Relaxed structures from a DFT study of these cases:
- an N vacancy with added H near the interface of pseudomorphic Al0.25Ga0.75N on GaN(0001)
- an N vacancy near the interface of pseudomorphic Al0.25Ga0.75N on GaN(0001)

They can include metastable forms and reference structures, such as a clean host or a free molecule. Learned potentials proposed many of the starting structures, and made any amorphous part.

A periodic cell (Al20Ga140HN159, charge -4), relaxed in r2SCAN:
320
Lattice="12.7344 0 0 0 11.0283 0 0 0 25.7721" pbc="T T T"
N 3.18 1.835 0.655
N 6.362 1.838 0.705
N 9.544 1.835 0.657
N 12.728 1.837 0.702
N 1.584 4.593 0.702
N 4.772 4.594 0.703
N 7.95 4.594 0.704
N 11.137 4.594 0.703
N 3.178 7.354 0.704
N 6.362 7.352 0.66
N 9.543 7.354 0.706
N 12.729 7.353 0.656
N 1.588 10.104 0.703
N 4.768 10.105 0.707
N 7.955 10.107 0.709
N 11.135 10.104 0.705
Ga 1.593 0.917 1.331
Ga 4.766 0.919 1.338
Ga 7.958 0.92 1.342
Ga 11.129 0.918 1.335
Ga 3.178 3.667 1.333
Ga 6.361 3.674 1.348
Ga 9.542 3.667 1.333
Ga 12.727 3.674 1.344
Ga 1.581 6.436 1.335
Ga 4.775 6.436 1.337
Ga 7.947 6.435 1.34
Ga 11.142 6.438 1.334
Ga 6.361 9.182 1.344
Ga 12.729 9.183 1.341
Ga 3.178 9.188 1.354
Ga 9.545 9.189 1.355
N 1.589 0.91 3.277
N 4.769 0.912 3.287
N 7.953 0.916 3.293
N 11.129 0.912 3.283
N 3.178 3.668 3.28
N 6.361 3.67 3.293
N 9.537 3.668 3.281
N 12.722 3.67 3.288
N 1.582 6.434 3.283
N 4.77 6.435 3.285
N 7.949 6.432 3.291
N 11.136 6.439 3.281
N 3.176 9.186 3.301
N 6.36 9.185 3.295
N 9.543 9.188 3.302
N 12.728 9.186 3.292
Ga 3.176 1.829 3.929
Ga 6.358 1.833 3.939
Ga 9.544 1.834 3.94
Ga 12.728 1.823 3.917
Ga 1.584 4.592 3.92
Ga 4.769 4.595 3.925
Ga 7.949 4.592 3.936
Ga 11.124 4.598 3.915
Ga 3.174 7.346 3.94
Ga 6.358 7.349 3.946
Ga 9.542 7.349 3.94
Ga 12.727 7.349 3.941
Ga 1.584 10.105 3.944
Ga 4.767 10.105 3.945
Ga 7.95 10.107 3.943
Ga 11.137 10.105 3.943
N 3.174 1.821 5.867
N 6.354 1.832 5.889
N 9.543 1.833 5.888
N 12.726 1.81 5.854
N 1.574 4.584 5.859
N 4.772 4.598 5.864
N 7.942 4.594 5.884
N 11.108 4.605 5.852
N 3.168 7.342 5.889
N 6.354 7.35 5.894
N 12.725 7.347 5.887
N 9.536 7.352 5.89
N 1.583 10.103 5.895
N 4.762 10.102 5.897
N 7.947 10.107 5.894
N 11.135 10.102 5.893
Ga 1.585 0.919 6.54
Ga 4.759 0.915 6.545
Ga 7.948 0.918 6.537
Ga 11.139 0.915 6.538
Ga 3.179 3.666 6.498
Ga 6.35 3.673 6.533
Ga 9.536 3.676 6.527
Ga 12.696 3.659 6.46
Ga 1.577 6.411 6.538
Ga 4.759 6.425 6.539
Ga 7.946 6.429 6.538
Ga 11.133 6.432 6.533
Ga 3.169 9.177 6.548
Ga 6.355 9.187 6.542
Ga 9.542 9.189 6.54
Ga 12.728 9.181 6.548
N 12.621 3.632 8.36
N 3.188 3.669 8.4
N 1.589 0.931 8.489
N 4.763 0.91 8.493
N 7.95 0.917 8.487
N 11.135 0.913 8.488
N 6.351 3.669 8.481
N 9.516 3.675 8.47
N 1.57 6.397 8.482
N 4.758 6.429 8.486
N 7.945 6.433 8.489
N 11.13 6.441 8.477
N 3.165 9.171 8.501
N 6.356 9.187 8.492
N 9.544 9.194 8.493
N 12.731 9.183 8.495
Ga 6.353 1.833 9.13
Ga 9.546 1.843 9.12
Ga 12.727 1.862 9.131
Ga 1.466 4.516 9.106
Ga 4.737 4.579 9.124
Ga 7.936 4.591 9.13
Ga 11.112 4.598 9.117
Ga 6.344 7.344 9.132
Ga 9.543 7.352 9.131
Ga 1.582 10.122 9.139
Ga 4.756 10.102 9.138
Ga 7.948 10.109 9.129
Ga 11.145 10.112 9.137
Ga 3.179 1.878 9.157
Ga 0.003 7.333 9.167
Ga 3.145 7.315 9.153
H 2.041 3.876 10.501
N 3.238 1.838 11.107
N 6.377 1.823 11.088
N 9.552 1.851 11.074
N 0.038 1.965 11.082
N 4.838 4.601 11.069
N 7.945 4.602 11.083
N 11.023 4.645 11.054
N 3.119 7.293 11.099
N 6.351 7.353 11.083
N 9.528 7.386 11.084
N 12.722 7.396 11.1
N 1.585 10.148 11.094
N 4.766 10.08 11.092
N 7.95 10.118 11.085
N 11.15 10.17 11.092
Ga 0.114 3.998 11.569
Ga 4.775 0.904 11.724
Ga 7.972 0.925 11.715
Ga 1.614 0.99 11.709
Ga 11.19 1.004 11.707
Ga 6.369 3.67 11.707
Ga 9.532 3.688 11.716
Ga 4.742 6.418 11.715
Ga 7.948 6.439 11.71
Ga 11.14 6.464 11.698
Ga 0.004 9.206 11.718
Ga 3.146 9.15 11.701
Ga 6.361 9.181 11.716
Ga 9.561 9.223 11.702
Ga 3.159 3.811 11.787
Ga 1.533 6.144 11.789
N 0.018 3.702 13.636
N 4.768 0.923 13.696
N 8.004 0.944 13.684
N 1.639 0.95 13.687
N 11.125 0.963 13.676
N 9.559 3.65 13.685
N 6.388 3.678 13.666
N 4.813 6.454 13.692
N 7.933 6.458 13.681
N 11.174 6.47 13.679
N -0.001 9.178 13.691
N 3.188 9.194 13.659
N 6.378 9.154 13.685
N 9.558 9.206 13.658
N 3.248 3.615 13.807
N 1.557 6.489 13.791
Al 3.208 1.827 14.3
Ga 6.376 1.843 14.291
Ga 0.02 1.883 14.257
Al 9.565 1.852 14.272
Ga 1.62 4.6 14.27
Ga 4.803 4.599 14.319
Ga 7.973 4.601 14.288
Ga 11.173 4.604 14.263
Al 0 7.373 14.288
Ga 3.182 7.357 14.296
Al 6.37 7.352 14.275
Ga 9.558 7.362 14.28
Ga 1.597 10.124 14.281
Ga 4.78 10.102 14.287
Ga 7.965 10.116 14.286
Ga 11.151 10.136 14.279
N 3.195 1.821 16.203
N 9.557 1.846 16.172
N 0.009 1.882 16.243
N 11.18 4.587 16.245
N 6.376 7.358 16.176
N 9.551 7.398 16.248
N 12.723 7.369 16.194
N 11.113 10.105 16.248
N 6.377 1.879 16.258
N 1.571 4.579 16.266
N 4.831 4.59 16.284
N 7.938 4.584 16.255
N 3.199 7.398 16.27
N 1.628 10.094 16.253
N 4.753 10.09 16.255
N 7.995 10.099 16.251
Ga 1.598 0.925 16.846
Ga 7.975 0.929 16.845
Ga 11.149 0.936 16.837
Al 0.01 3.685 16.832
Ga 3.193 3.67 16.832
Ga 9.564 3.679 16.839
Ga 1.588 6.441 16.827
Ga 7.959 6.443 16.844
Ga 11.148 6.442 16.843
Ga 0.001 9.195 16.845
Al 3.188 9.195 16.846
Ga 6.374 9.186 16.845
Al 9.557 9.199 16.837
Ga 4.781 0.919 16.854
Al 6.381 3.681 16.853
Ga 4.789 6.447 16.857
N 0.002 3.68 18.734
N 6.377 3.677 18.746
N 3.187 9.198 18.742
N 9.555 9.195 18.733
N 1.626 0.942 18.811
N 4.751 0.939 18.815
N 7.999 0.941 18.807
N 11.113 0.944 18.803
N 3.191 3.639 18.806
N 9.556 3.642 18.805
N 1.561 6.459 18.803
N 4.815 6.459 18.819
N 7.929 6.457 18.808
N 11.176 6.456 18.808
N 0.002 9.16 18.809
N 6.373 9.155 18.808
Al 3.188 1.842 19.401
Ga 6.374 1.846 19.41
Al 9.556 1.843 19.402
Ga 0.003 1.851 19.403
Ga 1.591 4.596 19.394
Ga 4.785 4.594 19.403
Ga 7.961 4.596 19.407
Ga 11.153 4.595 19.403
Al 0.003 7.356 19.398
Ga 3.184 7.363 19.403
Al 6.372 7.356 19.409
Ga 9.554 7.364 19.405
Ga 1.599 10.112 19.407
Ga 4.774 10.107 19.41
Ga 7.97 10.109 19.405
Ga 11.14 10.113 19.404
N 3.185 1.839 21.292
N 9.552 1.841 21.291
N 0 7.355 21.289
N 6.37 7.356 21.296
N 0 1.879 21.364
N 6.37 1.878 21.368
N 1.559 4.578 21.359
N 4.811 4.578 21.365
N 7.928 4.579 21.366
N 11.177 4.579 21.364
N 3.184 7.393 21.364
N 9.551 7.394 21.364
N 1.626 10.092 21.366
N 4.744 10.091 21.368
N 7.993 10.093 21.364
N 11.108 10.093 21.363
Ga 1.599 0.926 21.966
Ga 4.769 0.925 21.968
Ga 7.968 0.925 21.969
Ga 11.136 0.926 21.967
Al 0.001 3.679 21.965
Ga 3.184 3.67 21.964
Al 6.368 3.678 21.968
Ga 9.552 3.67 21.968
Ga 1.585 6.439 21.964
Ga 4.782 6.439 21.966
Ga 7.953 6.44 21.97
Ga 11.15 6.44 21.966
Ga 0 9.184 21.965
Al 3.184 9.191 21.968
Ga 6.369 9.184 21.971
Al 9.551 9.193 21.969
N 1.626 0.939 23.921
N 4.739 0.939 23.923
N 7.993 0.939 23.923
N 11.105 0.94 23.922
N 3.182 3.635 23.92
N 9.549 3.635 23.922
N 6.366 3.676 23.858
N 12.732 3.677 23.855
N 1.554 6.455 23.92
N 4.81 6.455 23.922
N 7.922 6.455 23.923
N 11.176 6.455 23.921
N 6.366 9.15 23.925
N 12.732 9.149 23.92
N 3.183 9.191 23.858
N 9.549 9.191 23.858
Al 3.182 1.838 24.535
Ga 6.365 1.843 24.529
Al 9.548 1.838 24.537
Ga 12.732 1.843 24.527
Ga 1.586 4.593 24.526
Ga 4.777 4.593 24.528
Ga 7.952 4.593 24.529
Ga 11.145 4.594 24.527
Ga 3.181 7.357 24.528
Al 6.365 7.353 24.539
Ga 9.548 7.358 24.53
Al 12.732 7.353 24.535
Ga 1.594 10.106 24.528
Ga 4.769 10.106 24.531
Ga 7.961 10.107 24.533
Ga 11.136 10.106 24.53

A periodic cell (Al20Ga140HN159, charge -3, net moment 1 μB), relaxed in r2SCAN:
320
Lattice="12.7344 0 0 0 11.0283 0 0 0 25.7721" pbc="T T T"
N 3.184 1.837 0.658
N 6.37 1.84 0.705
N 9.55 1.84 0.663
N 12.732 1.841 0.703
N 1.589 4.595 0.703
N 4.779 4.594 0.703
N 7.959 4.596 0.707
N 11.142 4.595 0.705
N 3.183 7.356 0.702
N 6.369 7.354 0.659
N 9.548 7.356 0.708
N 12.731 7.354 0.658
N 1.592 10.109 0.7
N 4.776 10.107 0.704
N 7.96 10.109 0.71
N 11.137 10.111 0.707
Ga 1.594 0.922 1.332
Ga 4.773 0.921 1.333
Ga 7.965 0.923 1.343
Ga 11.136 0.925 1.34
Ga 3.185 3.67 1.332
Ga 6.37 3.676 1.347
Ga 9.551 3.671 1.342
Ga 12.733 3.677 1.346
Ga 1.585 6.439 1.331
Ga 4.782 6.438 1.329
Ga 7.953 6.437 1.342
Ga 11.144 6.436 1.335
Ga 3.183 9.193 1.343
Ga 6.367 9.184 1.341
Ga 12.732 9.188 1.333
Ga 9.55 9.191 1.354
N 1.589 0.92 3.279
N 4.782 0.916 3.281
N 7.964 0.92 3.294
N 11.141 0.926 3.291
N 0 3.678 3.29
N 3.188 3.673 3.28
N 6.375 3.675 3.291
N 9.553 3.676 3.293
N 1.588 6.441 3.28
N 4.782 6.438 3.275
N 7.956 6.434 3.293
N 11.137 6.433 3.283
N 3.184 9.197 3.286
N 6.369 9.186 3.292
N 9.55 9.192 3.3
N 12.731 9.197 3.28
Ga 0.002 1.842 3.937
Ga 3.186 1.828 3.918
Ga 6.37 1.838 3.938
Ga 9.552 1.841 3.947
Ga 1.594 4.598 3.921
Ga 4.784 4.6 3.919
Ga 7.963 4.596 3.944
Ga 11.145 4.597 3.94
Ga 3.19 7.358 3.918
Ga 6.366 7.351 3.946
Ga 9.548 7.353 3.941
Ga 12.724 7.361 3.92
Ga 1.591 10.111 3.932
Ga 4.777 10.108 3.937
Ga 7.957 10.11 3.943
Ga 11.141 10.116 3.939
N 0.004 1.85 5.886
N 3.188 1.813 5.852
N 6.37 1.839 5.886
N 9.551 1.844 5.894
N 1.603 4.604 5.864
N 4.794 4.601 5.857
N 7.964 4.595 5.893
N 11.15 4.597 5.889
N 6.361 7.347 5.894
N 3.196 7.363 5.856
N 9.543 7.355 5.89
N 12.709 7.371 5.854
N 1.591 10.109 5.878
N 4.776 10.102 5.884
N 7.955 10.11 5.893
N 11.136 10.124 5.886
Ga 1.592 0.92 6.532
Ga 4.78 0.91 6.528
Ga 7.96 0.921 6.54
Ga 11.148 0.933 6.544
Ga 0.016 3.689 6.54
Ga 3.21 3.656 6.465
Ga 6.367 3.678 6.544
Ga 9.559 3.683 6.548
Ga 4.763 6.426 6.54
Ga 7.954 6.432 6.543
Ga 11.138 6.436 6.535
Ga 1.583 6.469 6.466
Ga 3.18 9.188 6.54
Ga 6.364 9.184 6.54
Ga 9.551 9.194 6.541
Ga 12.728 9.202 6.528
N 3.234 3.616 8.368
N 1.558 6.516 8.373
N 1.589 0.921 8.471
N 4.793 0.893 8.469
N 7.965 0.915 8.489
N 11.154 0.949 8.487
N 0.049 3.713 8.502
N 6.368 3.671 8.494
N 9.567 3.686 8.491
N 4.743 6.413 8.489
N 7.946 6.428 8.49
N 11.128 6.437 8.475
N 3.175 9.186 8.49
N 6.363 9.171 8.488
N 9.55 9.196 8.492
N 12.719 9.221 8.467
Ga 1.686 4.665 8.978
Ga 3.196 1.82 9.111
Ga 6.365 1.828 9.131
Ga 9.556 1.849 9.134
Ga 7.961 4.588 9.141
Ga 6.338 7.327 9.134
Ga 9.542 7.349 9.137
Ga 12.712 7.38 9.115
Ga 1.581 10.119 9.133
Ga 4.768 10.092 9.136
Ga 7.949 10.102 9.133
Ga 11.141 10.138 9.137
Ga 0.023 1.872 9.166
Ga 4.739 4.563 9.155
Ga 11.172 4.606 9.173
Ga 3.138 7.335 9.152
H 2.347 4.935 10.363
N 3.237 1.704 11.038
N 12.615 7.474 11.04
N 6.368 1.81 11.085
N 9.533 1.847 11.081
N 0.006 1.883 11.096
N 4.706 4.531 11.105
N 7.934 4.576 11.091
N 11.141 4.59 11.099
N 3.081 7.296 11.101
N 6.317 7.306 11.083
N 9.508 7.348 11.088
N 4.77 10.044 11.086
N 1.571 10.115 11.084
N 7.934 10.096 11.087
N 11.104 10.168 11.087
Ga 1.589 0.945 11.704
Ga 4.788 0.861 11.716
Ga 7.961 0.913 11.719
Ga 11.155 0.984 11.716
Ga 2.943 3.561 11.708
Ga 6.318 3.66 11.709
Ga 9.566 3.686 11.716
Ga 1.347 6.273 11.676
Ga 4.686 6.376 11.713
Ga 7.925 6.414 11.715
Ga 11.134 6.423 11.702
Ga 3.139 9.14 11.704
Ga 6.351 9.142 11.716
Ga 9.544 9.192 11.702
Ga 12.698 9.24 11.716
Ga 0.336 3.879 11.786
N 1.627 0.935 13.687
N 4.75 0.918 13.688
N 7.99 0.932 13.686
N 11.108 0.945 13.689
N 9.546 3.641 13.689
N 6.37 3.667 13.665
N 4.793 6.441 13.686
N 7.917 6.445 13.684
N 1.55 6.468 13.738
N 11.163 6.458 13.684
N 6.364 9.14 13.685
N 3.176 9.187 13.661
N 9.544 9.19 13.658
N 12.721 9.166 13.688
N 3.209 3.622 13.765
N 12.728 3.677 13.755
Ga 0.005 1.846 14.289
Al 3.189 1.831 14.293
Ga 6.362 1.833 14.289
Al 9.551 1.842 14.278
Ga 1.606 4.599 14.305
Ga 4.771 4.582 14.294
Ga 7.956 4.587 14.285
Ga 11.146 4.597 14.287
Ga 3.163 7.344 14.283
Al 6.351 7.337 14.273
Ga 9.545 7.349 14.281
Al 12.729 7.356 14.283
Ga 1.587 10.111 14.284
Ga 4.767 10.095 14.286
Ga 7.952 10.103 14.285
Ga 11.134 10.119 14.286
N 3.184 1.82 16.198
N 9.547 1.838 16.18
N 6.363 7.348 16.176
N 12.719 7.358 16.191
N -0.001 1.863 16.269
N 6.366 1.87 16.258
N 1.566 4.579 16.288
N 4.816 4.58 16.273
N 7.925 4.574 16.255
N 11.162 4.583 16.267
N 3.188 7.389 16.265
N 9.541 7.389 16.252
N 1.619 10.085 16.257
N 4.743 10.084 16.255
N 7.984 10.089 16.252
N 11.102 10.093 16.255
Ga 7.963 0.921 16.845
Ga 11.135 0.923 16.847
Ga 3.187 3.665 16.84
Al 6.367 3.675 16.847
Ga 9.549 3.671 16.847
Al 12.733 3.676 16.834
Ga 1.583 6.44 16.84
Ga 7.948 6.433 16.843
Ga 11.139 6.437 16.849
Al 3.18 9.186 16.845
Ga 6.363 9.177 16.844
Al 9.545 9.188 16.841
Ga 12.727 9.185 16.846
Ga 1.594 0.915 16.853
Ga 4.77 0.914 16.851
Ga 4.777 6.434 16.85
N 6.369 3.672 18.745
N 12.729 3.674 18.74
N 3.181 9.191 18.743
N 9.547 9.189 18.739
N 1.623 0.935 18.819
N 4.744 0.934 18.816
N 7.991 0.935 18.81
N 11.104 0.937 18.813
N 3.185 3.634 18.814
N 9.547 3.635 18.813
N 1.555 6.456 18.813
N 4.807 6.452 18.817
N 7.923 6.45 18.809
N 11.17 6.454 18.815
N 6.366 9.149 18.809
N 12.73 9.154 18.813
Al 3.183 1.836 19.406
Ga 6.367 1.842 19.409
Al 9.548 1.837 19.407
Ga 12.731 1.845 19.404
Ga 1.585 4.591 19.396
Ga 4.779 4.589 19.405
Ga 7.952 4.59 19.408
Ga 11.146 4.591 19.403
Al 6.365 7.35 19.407
Ga 3.18 7.357 19.405
Ga 9.547 7.358 19.407
Al 12.731 7.352 19.405
Ga 1.594 10.105 19.409
Ga 4.768 10.103 19.408
Ga 7.962 10.104 19.406
Ga 11.133 10.106 19.407
N 3.183 1.836 21.298
N 9.548 1.838 21.298
N 6.367 7.352 21.298
N 12.731 7.352 21.297
N 6.367 1.875 21.37
N 12.732 1.876 21.368
N 1.557 4.575 21.364
N 4.808 4.575 21.368
N 7.925 4.576 21.369
N 11.173 4.576 21.367
N 3.182 7.39 21.368
N 9.547 7.391 21.368
N 1.623 10.089 21.37
N 4.741 10.088 21.369
N 7.99 10.09 21.367
N 11.106 10.09 21.369
Ga 1.596 0.923 21.966
Ga 4.768 0.922 21.968
Ga 7.965 0.922 21.97
Ga 11.134 0.923 21.968
Ga 3.181 3.668 21.965
Al 6.366 3.676 21.969
Ga 9.549 3.668 21.968
Al 12.733 3.676 21.966
Ga 1.583 6.436 21.965
Ga 4.78 6.436 21.967
Ga 7.951 6.436 21.97
Ga 11.146 6.437 21.967
Al 3.182 9.189 21.969
Ga 6.366 9.182 21.969
Al 9.548 9.19 21.97
Ga 12.731 9.182 21.968
N 1.626 0.94 23.923
N 4.74 0.939 23.924
N 7.995 0.939 23.926
N 11.105 0.94 23.924
N 3.183 3.635 23.922
N 9.55 3.635 23.925
N 6.368 3.676 23.861
N 12.733 3.677 23.858
N 1.554 6.454 23.922
N 4.811 6.454 23.924
N 7.923 6.453 23.925
N 11.175 6.454 23.924
N 6.368 9.149 23.925
N 3.183 9.191 23.86
N 9.549 9.191 23.862
N 12.732 9.15 23.924
Al 3.183 1.838 24.535
Ga 6.368 1.842 24.529
Al 9.55 1.839 24.54
Ga 12.733 1.843 24.527
Ga 1.587 4.593 24.526
Ga 4.779 4.592 24.526
Ga 7.955 4.593 24.53
Ga 11.145 4.593 24.528
Ga 3.182 7.357 24.526
Al 6.367 7.353 24.537
Ga 9.549 7.357 24.531
Al 12.732 7.353 24.536
Ga 1.594 10.107 24.525
Ga 4.772 10.106 24.528
Ga 7.962 10.107 24.533
Ga 11.136 10.108 24.53

A periodic cell (Al20Ga140HN159, charge -2), relaxed in r2SCAN:
320
Lattice="12.7344 0 0 0 11.0283 0 0 0 25.7721" pbc="T T T"
N 3.183 1.839 0.658
N 6.365 1.842 0.709
N 9.545 1.838 0.66
N 12.731 1.839 0.704
N 1.587 4.595 0.703
N 4.776 4.594 0.704
N 7.952 4.596 0.707
N 11.139 4.594 0.703
N 3.184 7.356 0.705
N 6.367 7.354 0.662
N 9.546 7.356 0.704
N 12.732 7.354 0.656
N 1.592 10.11 0.7
N 4.774 10.112 0.706
N 7.958 10.109 0.71
N 11.136 10.107 0.703
Ga 1.597 0.922 1.331
Ga 4.768 0.925 1.339
Ga 7.96 0.923 1.341
Ga 11.131 0.921 1.332
Ga 3.182 3.671 1.333
Ga 9.544 3.67 1.334
Ga 12.73 3.676 1.342
Ga 1.585 6.439 1.33
Ga 4.782 6.436 1.333
Ga 7.952 6.437 1.341
Ga 11.143 6.438 1.328
Ga 3.183 9.195 1.343
Ga 6.365 9.185 1.34
Ga 12.732 9.188 1.33
Ga 6.364 3.677 1.353
Ga 9.547 9.19 1.352
N 1.596 0.92 3.278
N 4.77 0.926 3.289
N 7.955 0.92 3.292
N 11.13 0.917 3.28
N 3.181 3.676 3.281
N 6.362 3.678 3.299
N 9.54 3.673 3.281
N 12.726 3.675 3.286
N 1.588 6.441 3.278
N 4.782 6.433 3.281
N 7.956 6.434 3.291
N 11.137 6.438 3.273
N 3.184 9.2 3.285
N 6.365 9.19 3.29
N 9.546 9.189 3.297
N 12.731 9.196 3.276
Ga 3.179 1.843 3.939
Ga 6.363 1.84 3.942
Ga 9.546 1.84 3.94
Ga 12.729 1.827 3.913
Ga 1.588 4.598 3.918
Ga 4.769 4.597 3.937
Ga 7.954 4.596 3.942
Ga 11.129 4.601 3.917
Ga 3.192 7.36 3.913
Ga 6.367 7.354 3.942
Ga 9.549 7.35 3.941
Ga 12.724 7.359 3.918
Ga 1.588 10.111 3.931
Ga 4.776 10.116 3.937
Ga 7.956 10.11 3.941
Ga 11.14 10.108 3.935
N 12.727 1.813 5.849
N 3.206 7.371 5.848
N 3.176 1.85 5.885
N 6.363 1.843 5.889
N 9.544 1.84 5.885
N 1.577 4.604 5.861
N 4.763 4.597 5.885
N 7.95 4.595 5.89
N 11.119 4.602 5.855
N 9.552 7.347 5.889
N 6.371 7.356 5.888
N 12.718 7.364 5.854
N 1.589 10.11 5.876
N 4.779 10.123 5.883
N 7.959 10.11 5.889
N 11.139 10.103 5.881
Ga 1.587 0.92 6.53
Ga 4.767 0.932 6.543
Ga 7.953 0.921 6.539
Ga 11.135 0.911 6.528
Ga 3.164 3.689 6.535
Ga 6.356 3.682 6.545
Ga 9.546 3.678 6.542
Ga 12.703 3.656 6.462
Ga 4.775 6.437 6.532
Ga 7.96 6.433 6.541
Ga 11.15 6.428 6.537
Ga 1.597 6.471 6.459
Ga 0 9.189 6.538
Ga 3.186 9.201 6.526
Ga 6.364 9.195 6.539
Ga 9.55 9.184 6.539
N 12.676 3.617 8.371
N 1.621 6.514 8.363
N 1.591 0.921 8.47
N 4.759 0.948 8.486
N 7.95 0.916 8.486
N 11.124 0.895 8.469
N 3.129 3.713 8.496
N 6.346 3.685 8.491
N 9.546 3.673 8.489
N 4.785 6.436 8.471
N 7.968 6.429 8.487
N 11.171 6.416 8.486
N 0.005 9.186 8.485
N 3.195 9.217 8.467
N 6.365 9.196 8.486
N 9.551 9.173 8.487
Ga 1.488 4.657 8.959
Ga 6.359 1.846 9.136
Ga 9.55 1.83 9.128
Ga 12.721 1.818 9.115
Ga 7.954 4.589 9.14
Ga 11.169 4.567 9.15
Ga 0.044 7.337 9.148
Ga 9.575 7.328 9.135
Ga 3.199 7.374 9.111
Ga 6.372 7.351 9.132
Ga 1.596 10.117 9.131
Ga 4.776 10.135 9.135
Ga 7.963 10.103 9.132
Ga 11.148 10.092 9.135
Ga 3.157 1.872 9.163
Ga 4.74 4.606 9.166
H 0.909 5.039 10.355
N 12.691 1.715 11.048
N 3.278 7.441 11.044
N 6.38 1.841 11.086
N 9.55 1.816 11.077
N 3.177 1.88 11.094
N 11.22 4.535 11.1
N 4.752 4.587 11.097
N 7.981 4.576 11.09
N 0.093 7.307 11.098
N 6.401 7.348 11.08
N 9.594 7.306 11.087
N 1.606 10.11 11.082
N 7.974 10.097 11.085
N 11.15 10.051 11.085
N 4.809 10.156 11.085
Ga 1.6 0.934 11.708
Ga 7.959 0.914 11.719
Ga 11.128 0.867 11.717
Ga 4.758 0.973 11.718
Ga 0.233 3.575 11.692
Ga 6.343 3.684 11.705
Ga 9.6 3.66 11.718
Ga 1.799 6.282 11.708
Ga 4.782 6.422 11.706
Ga 7.984 6.414 11.716
Ga 11.227 6.383 11.712
Ga 0.037 9.144 11.717
Ga 9.563 9.148 11.706
Ga 3.212 9.226 11.704
Ga 6.37 9.188 11.714
Ga 2.877 3.853 11.803
N 1.623 0.932 13.688
N 4.747 0.941 13.691
N 7.99 0.931 13.686
N 11.106 0.921 13.687
N 9.551 3.631 13.686
N 6.37 3.676 13.663
N 12.72 3.662 13.713
N 7.936 6.445 13.684
N 11.185 6.442 13.687
N 1.569 6.469 13.746
N 4.816 6.455 13.684
N 0.004 9.152 13.688
N 3.194 9.197 13.663
N 6.373 9.152 13.682
N 9.553 9.177 13.661
N 3.192 3.636 13.785
Ga -0.001 1.833 14.297
Al 3.182 1.841 14.29
Ga 6.366 1.841 14.29
Al 9.554 1.832 14.279
Ga 1.585 4.599 14.312
Ga 4.772 4.595 14.292
Ga 7.962 4.586 14.284
Ga 11.149 4.582 14.291
Al 0.012 7.349 14.283
Al 6.372 7.347 14.274
Ga 9.564 7.337 14.285
Ga 3.189 7.354 14.296
Ga 1.597 10.108 14.288
Ga 4.781 10.114 14.287
Ga 7.964 10.103 14.287
Ga 11.147 10.098 14.288
N 3.184 1.824 16.198
N 9.551 1.834 16.181
N 6.374 7.351 16.178
N 12.727 7.354 16.193
N 6.37 1.873 16.258
N 12.733 1.861 16.27
N 1.556 4.578 16.29
N 4.816 4.581 16.27
N 7.93 4.574 16.254
N 11.166 4.578 16.27
N 3.195 7.391 16.269
N 9.552 7.384 16.254
N 1.625 10.085 16.26
N 4.751 10.09 16.257
N 7.993 10.089 16.254
N 11.111 10.086 16.256
Ga 7.965 0.92 16.846
Ga 11.136 0.916 16.85
Ga 3.185 3.668 16.839
Al 6.369 3.676 16.847
Ga 9.55 3.667 16.849
Al 12.731 3.672 16.845
Ga 1.588 6.439 16.844
Ga 7.956 6.432 16.844
Ga 0.001 9.181 16.85
Al 3.188 9.19 16.848
Ga 6.37 9.18 16.846
Al 9.552 9.185 16.843
Ga 1.597 0.915 16.855
Ga 4.772 0.919 16.851
Ga 4.787 6.436 16.851
Ga 11.148 6.433 16.853
N 6.37 3.673 18.746
N 12.73 3.672 18.748
N 3.186 9.192 18.747
N 9.55 9.187 18.742
N 1.625 0.935 18.821
N 4.745 0.936 18.817
N 7.992 0.935 18.812
N 11.106 0.934 18.816
N 3.186 3.635 18.814
N 9.548 3.634 18.816
N 7.926 6.45 18.812
N 1.56 6.455 18.817
N 4.812 6.452 18.818
N 11.175 6.451 18.82
N 6.369 9.15 18.812
N 0 9.152 18.817
Al 3.185 1.838 19.407
Ga 6.369 1.842 19.408
Al 9.55 1.835 19.409
Ga 12.733 1.842 19.407
Ga 1.587 4.591 19.399
Ga 4.781 4.59 19.405
Ga 7.954 4.59 19.408
Ga 11.147 4.589 19.407
Al 0.001 7.351 19.408
Ga 3.185 7.358 19.406
Al 6.369 7.35 19.409
Ga 9.55 7.356 19.408
Ga 1.598 10.104 19.41
Ga 4.772 10.105 19.409
Ga 7.965 10.104 19.407
Ga 11.136 10.104 19.408
N 3.184 1.837 21.301
N 9.549 1.837 21.301
N -0.001 7.352 21.301
N 6.368 7.352 21.301
N 6.368 1.875 21.371
N 12.733 1.874 21.372
N 1.558 4.575 21.367
N 4.809 4.575 21.37
N 7.925 4.576 21.371
N 11.173 4.575 21.372
N 3.184 7.39 21.371
N 9.549 7.39 21.371
N 1.625 10.089 21.373
N 4.743 10.089 21.372
N 7.991 10.089 21.37
N 11.108 10.089 21.371
Ga 1.598 0.922 21.967
Ga 4.769 0.922 21.969
Ga 7.964 0.921 21.97
Ga 11.135 0.922 21.969
Al -0.001 3.675 21.968
Ga 3.183 3.669 21.965
Al 6.366 3.675 21.97
Ga 9.549 3.668 21.969
Ga 1.586 6.435 21.965
Ga 4.782 6.436 21.967
Ga 7.952 6.436 21.97
Ga 11.148 6.436 21.967
Ga -0.001 9.182 21.968
Al 3.184 9.189 21.97
Ga 6.367 9.182 21.97
Al 9.549 9.189 21.97
N 1.626 0.94 23.925
N 4.74 0.94 23.926
N 7.991 0.938 23.927
N 11.105 0.939 23.926
N 3.182 3.636 23.924
N 9.547 3.635 23.926
N 6.366 3.675 23.863
N 12.732 3.676 23.861
N 1.556 6.454 23.924
N 4.81 6.454 23.926
N 7.922 6.453 23.926
N 11.175 6.454 23.925
N 6.367 9.15 23.927
N 3.184 9.191 23.863
N 9.547 9.19 23.863
N 12.732 9.15 23.925
Al 3.183 1.839 24.535
Ga 6.366 1.843 24.531
Al 9.548 1.838 24.537
Ga 12.732 1.842 24.526
Ga 1.587 4.593 24.526
Ga 4.778 4.593 24.527
Ga 7.952 4.593 24.53
Ga 11.144 4.592 24.526
Ga 3.183 7.357 24.527
Al 6.367 7.353 24.538
Ga 9.548 7.357 24.528
Al 12.733 7.352 24.534
Ga 1.594 10.107 24.524
Ga 4.772 10.108 24.529
Ga 7.961 10.107 24.532
Ga 11.136 10.106 24.527
